Relaxed surfaces of CuPS (Pnma)

Miller indices refer to the conventional cell with roughly a = 11.1 Å, b = 3.6 Å, c = 5.3 Å. A slab's termination, or an adsorbate's site, needn't be the most stable one. Unless it was free, the lattice is the bulk crystal's, which may come from another functional.

A (100) slab (4 Cu, 4 P and 4 S atoms), relaxed in RPBE:
12
Lattice="3.6437 0 0 0 5.3854 0 0 0 23.4326" pbc="T T F"
S 0.911 1.628 6.996
Cu 2.733 2.937 7.486
P 2.733 4.716 8.819
P 0.911 0.818 8.959
Cu 0.911 2.28 10.685
S 2.733 3.781 10.744
S 0.911 1.088 12.688
Cu 2.733 4.973 12.748
P 2.733 3.511 14.473
P 0.911 2.023 14.614
Cu 0.911 0.244 15.947
S 2.733 4.321 16.437

A (100) slab with C added as an adsorbate (1 C, 8 Cu, 8 P and 8 S atoms), relaxed in RPBE with the first 16 atoms held:
25
Lattice="3.6437 5.3854 0 -3.6437 5.3854 0 0 0 23.4326" pbc="T T F"
S 0.911 1.628 5.746
S 0.911 7.014 5.746
Cu -0.911 2.937 6.236
Cu -0.911 8.322 6.236
P -0.911 4.716 7.569
P 2.733 4.716 7.569
P -2.733 6.204 7.709
P 0.911 6.204 7.709
Cu 0.911 2.28 9.435
Cu 0.911 7.666 9.435
S -0.911 3.781 9.494
S -0.911 9.166 9.494
S -2.733 6.473 11.438
S 0.911 6.473 11.438
Cu -0.911 4.973 11.498
Cu 2.733 4.973 11.498
P 0.679 2.043 13.34
C -0.911 2.989 13.277
P 1.143 7.428 13.34
P -0.911 8.949 13.296
P -0.911 4.67 13.896
Cu -2.744 5.685 14.805
Cu 0.923 5.685 14.805
S 2.733 4.356 15.256
S -0.911 4.85 16.056

A (100) slab (8 Cu, 8 P and 8 S atoms), relaxed in RPBE with the first 16 atoms held:
24
Lattice="3.6437 5.3854 0 -3.6437 5.3854 0 0 0 23.4326" pbc="T T F"
S 0.911 1.628 5.746
S 0.911 7.014 5.746
Cu -0.911 2.937 6.236
Cu -0.911 8.322 6.236
P -0.911 4.716 7.569
P 2.733 4.716 7.569
P -2.733 6.204 7.709
P 0.911 6.204 7.709
Cu 0.911 2.28 9.435
Cu 0.911 7.666 9.435
S -0.911 3.781 9.494
S -0.911 9.166 9.494
S -2.733 6.473 11.438
S 0.911 6.473 11.438
Cu -0.911 4.973 11.498
Cu 2.733 4.973 11.498
P -0.911 3.51 13.222
P -0.911 8.896 13.223
P 0.91 2.024 13.363
P 0.912 7.41 13.363
Cu -2.734 5.631 14.697
Cu 0.912 5.631 14.697
S -0.911 4.323 15.186
S 2.733 4.321 15.187

A (100) slab with N added as an adsorbate (8 Cu, 1 N, 8 P and 8 S atoms), relaxed in RPBE with the first 16 atoms held:
25
Lattice="3.6437 5.3854 0 -3.6437 5.3854 0 0 0 23.4326" pbc="T T F"
S 0.911 1.628 5.746
S 0.911 7.014 5.746
Cu -0.911 2.937 6.236
Cu -0.911 8.322 6.236
P -0.911 4.716 7.569
P 2.733 4.716 7.569
P -2.733 6.204 7.709
P 0.911 6.204 7.709
Cu 0.911 2.28 9.435
Cu 0.911 7.666 9.435
S -0.911 3.781 9.494
S -0.911 9.166 9.494
S -2.733 6.473 11.438
S 0.911 6.473 11.438
Cu -0.911 4.973 11.498
Cu 2.733 4.973 11.498
P -0.989 3.511 13.216
P -0.833 8.897 13.216
P 0.911 2.155 13.316
P 0.911 7.366 13.374
N 0.911 1.539 14.74
Cu 0.911 5.53 14.711
Cu -2.733 5.157 15.191
S -0.815 4.07 15.25
S 2.637 4.07 15.25

A (100) slab with N added as an adsorbate (8 Cu, 1 N, 8 P and 8 S atoms), relaxed in RPBE with the first 16 atoms held:
25
Lattice="3.6437 5.3854 0 -3.6437 5.3854 0 0 0 23.4326" pbc="T T F"
S 0.911 1.628 5.746
S 0.911 7.014 5.746
Cu -0.911 2.937 6.236
Cu -0.911 8.322 6.236
P -0.911 4.716 7.569
P 2.733 4.716 7.569
P -2.733 6.204 7.709
P 0.911 6.204 7.709
Cu 0.911 2.28 9.435
Cu 0.911 7.666 9.435
S -0.911 3.781 9.494
S -0.911 9.166 9.494
S -2.733 6.473 11.438
S 0.911 6.473 11.438
Cu -0.911 4.973 11.498
Cu 2.733 4.973 11.498
P 0.688 1.755 13.433
P 1.134 7.14 13.433
P -0.911 8.831 13.407
N -0.911 2.512 13.516
P -0.911 4.249 13.714
Cu -2.758 5.287 14.713
Cu 0.936 5.287 14.713
S 2.733 4.102 15.422
S -0.911 4.542 15.854

A (100) slab with H added as an adsorbate (8 Cu, 1 H, 8 P and 8 S atoms), relaxed in RPBE with the first 16 atoms held:
25
Lattice="3.6437 5.3854 0 -3.6437 5.3854 0 0 0 23.4326" pbc="T T F"
S 0.911 1.628 5.746
S 0.911 7.014 5.746
Cu -0.911 2.937 6.236
Cu -0.911 8.322 6.236
P -0.911 4.716 7.569
P 2.733 4.716 7.569
P -2.733 6.204 7.709
P 0.911 6.204 7.709
Cu 0.911 2.28 9.435
Cu 0.911 7.666 9.435
S -0.911 3.781 9.494
S -0.911 9.166 9.494
S -2.733 6.473 11.438
S 0.911 6.473 11.438
Cu -0.911 4.973 11.498
Cu 2.733 4.973 11.498
P -0.911 3.539 13.201
P 1.006 2.102 13.342
P 0.816 7.488 13.342
P -0.911 8.956 13.319
Cu -2.784 5.877 14.973
Cu 0.963 5.877 14.973
S -0.911 4.549 15.065
S 2.733 5.965 16.39
H -0.911 1.913 16.645

A (100) slab with P2S2 beyond the crystal's formula (10 Cu, 12 P and 12 S atoms), relaxed in r2SCAN:
34
Lattice="5.2829 0 0 0 7.0933 0 0 0 28.8519" pbc="T T F"
S 0.897 2.58 7.133
S 0.888 6.293 7.142
Cu 5.047 4.433 7.52
P 3.308 0.885 8.732
P 3.271 4.433 8.826
P 1.801 2.626 8.956
P 1.801 6.24 8.96
S 4.242 0.886 10.642
Cu 0.414 2.647 10.703
S 4.26 4.434 10.695
Cu 0.415 6.219 10.71
Cu 3.13 0.887 12.632
S 1.645 2.657 12.6
S 1.646 6.21 12.61
Cu 3.116 4.433 12.66
P 4.546 0.885 14.326
P 4.547 4.435 14.336
P 0.736 2.658 14.515
P 0.737 6.208 14.526
S 3.636 0.884 16.242
Cu 2.167 2.66 16.192
Cu 2.153 6.206 16.219
S 3.637 4.436 16.252
Cu 4.868 0.874 18.142
Cu 4.869 4.446 18.149
S 1.023 2.66 18.156
S 1.04 6.207 18.21
P 3.482 0.853 19.892
P 3.482 4.467 19.896
P 2.012 2.661 20.026
P 1.974 6.208 20.119
Cu 0.236 2.66 21.332
S 4.395 0.8 21.71
S 4.386 4.513 21.719

A (100) slab with P2S2 beyond the crystal's formula (10 Cu, 12 P and 12 S atoms), relaxed in r2SCAN:
34
Lattice="5.2829 0 0 0 7.0933 0 0 0 30.9326" pbc="T T F"
P 2.453 0.161 7.786
P 2.455 5.159 7.787
S 4.159 0.807 8.833
S 4.161 4.518 8.836
Cu 0.488 6.21 8.907
Cu 3.181 0.915 10.881
S 1.667 2.661 10.864
Cu 3.183 4.406 10.884
S 1.694 6.207 10.945
P 4.596 0.898 12.587
P 4.593 4.422 12.593
P 0.82 2.66 12.756
P 0.77 6.207 12.808
S 3.665 0.892 14.495
Cu 2.201 2.661 14.488
S 3.666 4.43 14.503
Cu 2.206 6.208 14.501
Cu 4.848 0.886 16.432
S 1.024 2.663 16.43
Cu 4.843 4.432 16.445
S 1.024 6.201 16.438
P 3.411 0.887 18.125
P 3.461 4.433 18.176
P 1.952 2.671 18.34
P 1.954 6.195 18.346
S 4.336 0.887 19.987
Cu 0.541 2.688 20.049
S 4.309 4.432 20.068
Cu 0.54 6.178 20.052
Cu 3.129 0.884 22.025
S 1.519 2.575 22.097
S 1.517 6.286 22.1
P 5.096 1.935 23.145
P 5.095 6.932 23.147

A (100) slab with Cu2S2 beyond the crystal's formula (6 Cu, 4 P and 6 S atoms), relaxed in r2SCAN:
16
Lattice="3.5467 0 0 0 5.2829 0 0 0 27.2164" pbc="T T F"
S 2.66 3.667 6.939
Cu 0.887 2.622 7.598
Cu 2.66 4.636 8.948
S 0.887 0.888 9.043
P 2.66 3.317 10.742
P 0.887 1.831 10.923
Cu 0.887 0.416 12.619
S 2.66 4.234 12.65
S 0.887 1.593 14.566
Cu 2.66 3.058 14.598
P 2.66 4.473 16.294
P 0.887 0.675 16.475
S 2.66 3.529 18.174
Cu 0.887 1.994 18.268
Cu 2.66 5.263 19.618
S 0.887 1.026 20.277
